Relaxed structures: AgNbO3/NaNbO3 on KSbO3(001)

Each layer is strained to the substrate's lattice, and an alloy is one ordered cell. In a superlattice, the layers' middles were held while the interfaces relaxed.

A superlattice of the two layers (Ag11Na13Nb24O72), relaxed in r2SCAN:
120
Lattice="5.606 0 0 0 5.606 0 0 0.3463 46.5938" pbc="T T T"
O 3.986 1.167 0.218
O 4.423 3.97 0.218
O 0.355 0.016 1.945
Ag 2.762 0.016 1.941
Ag 0.041 2.819 1.941
O 2.448 2.819 1.945
O 4.397 1.632 3.645
O 4.013 4.435 3.644
Nb 2.834 2.652 3.896
Nb 5.575 5.455 3.897
O 1.602 1.258 4.149
O 1.202 4.061 4.149
O 5.258 0.111 5.85
Ag 0.004 2.825 5.869
O 3.151 2.914 5.85
Ag 2.799 5.628 5.869
O 1.281 1.645 7.559
O 1.522 4.448 7.559
Nb 0 0.126 7.811
Nb 2.803 2.929 7.811
O 4.084 1.41 8.063
O 4.325 4.213 8.063
O 0.364 0.157 9.764
Ag 2.81 0.157 9.764
O 2.439 2.96 9.764
Ag 5.599 2.96 9.764
O 4.325 1.708 11.464
O 4.084 4.511 11.464
Nb 0 0.189 11.716
Nb 2.803 2.992 11.716
O 1.522 1.473 11.968
O 1.281 4.276 11.968
Ag 2.796 0.22 13.669
O 5.242 0.22 13.669
Ag 0.007 3.023 13.669
O 3.167 3.023 13.669
O 1.221 1.828 15.372
O 1.58 4.63 15.365
Nb 2.78 2.861 15.619
Nb 0.023 5.663 15.624
O 4.01 1.466 15.874
O 4.398 4.267 15.872
Ag 2.784 0.179 17.556
O 0.34 0.316 17.573
Ag 0.021 2.987 17.563
O 2.46 3.137 17.572
O 4.389 1.904 19.283
O 4.01 4.728 19.315
Nb 2.821 2.918 19.52
Nb 5.582 5.733 19.534
O 1.626 1.514 19.78
O 1.218 4.346 19.796
Na 2.832 5.682 21.39
O 5.256 0.407 21.463
Ag 5.595 3.041 21.466
O 3.149 3.198 21.462
O 1.241 1.944 23.177
O 1.574 4.761 23.18
Nb 0.029 0.184 23.409
Nb 2.792 2.987 23.414
O 4.025 1.612 23.685
O 4.367 4.432 23.682
Na 2.811 0.231 25.308
O 0.374 0.434 25.337
Na 5.603 3.039 25.309
O 2.429 3.234 25.339
O 4.025 1.567 26.999
O 4.384 4.37 26.996
Nb 5.577 0.532 27.275
Nb 2.834 3.334 27.276
O 1.201 1.929 27.549
O 1.601 4.732 27.548
O 5.213 0.27 29.202
Na 2.759 0.544 29.205
O 3.197 3.074 29.202
Na 0.045 3.348 29.204
O 1.325 1.824 30.856
O 1.478 4.627 30.856
Nb 0 0.346 31.139
Nb 2.803 3.149 31.139
O 4.128 1.672 31.422
O 4.281 4.475 31.422
Na 2.848 0.282 33.071
O 0.404 0.38 33.071
Na 5.561 3.085 33.071
O 2.399 3.183 33.071
O 4.128 1.672 34.72
O 4.281 4.475 34.72
Nb 0 0.346 35.003
Nb 2.803 3.149 35.003
O 1.325 1.824 35.286
O 1.478 4.627 35.286
O 5.202 0.313 36.935
Na 2.758 0.41 36.935
O 3.207 3.116 36.935
Na 0.045 3.213 36.935
O 1.264 1.915 38.591
O 1.538 4.718 38.591
Nb 2.789 3 38.872
Nb 0.014 5.803 38.872
O 4.047 1.624 39.15
O 4.361 4.427 39.15
O 0.386 0.42 40.802
Na 5.599 3.047 40.775
O 2.417 3.223 40.802
Na 2.81 5.85 40.775
O 4.014 1.548 42.464
O 4.395 4.351 42.463
Nb 5.576 0.536 42.738
Nb 2.833 3.339 42.738
O 1.179 1.945 43.007
O 1.624 4.748 43.007
Na 2.76 0.639 44.656
O 3.171 3.037 44.664
Na 0.044 3.442 44.656
O 5.238 5.84 44.664
O 1.181 1.936 46.29
O 1.622 4.739 46.29
Nb 5.579 0.545 46.588
Nb 2.83 3.348 46.588
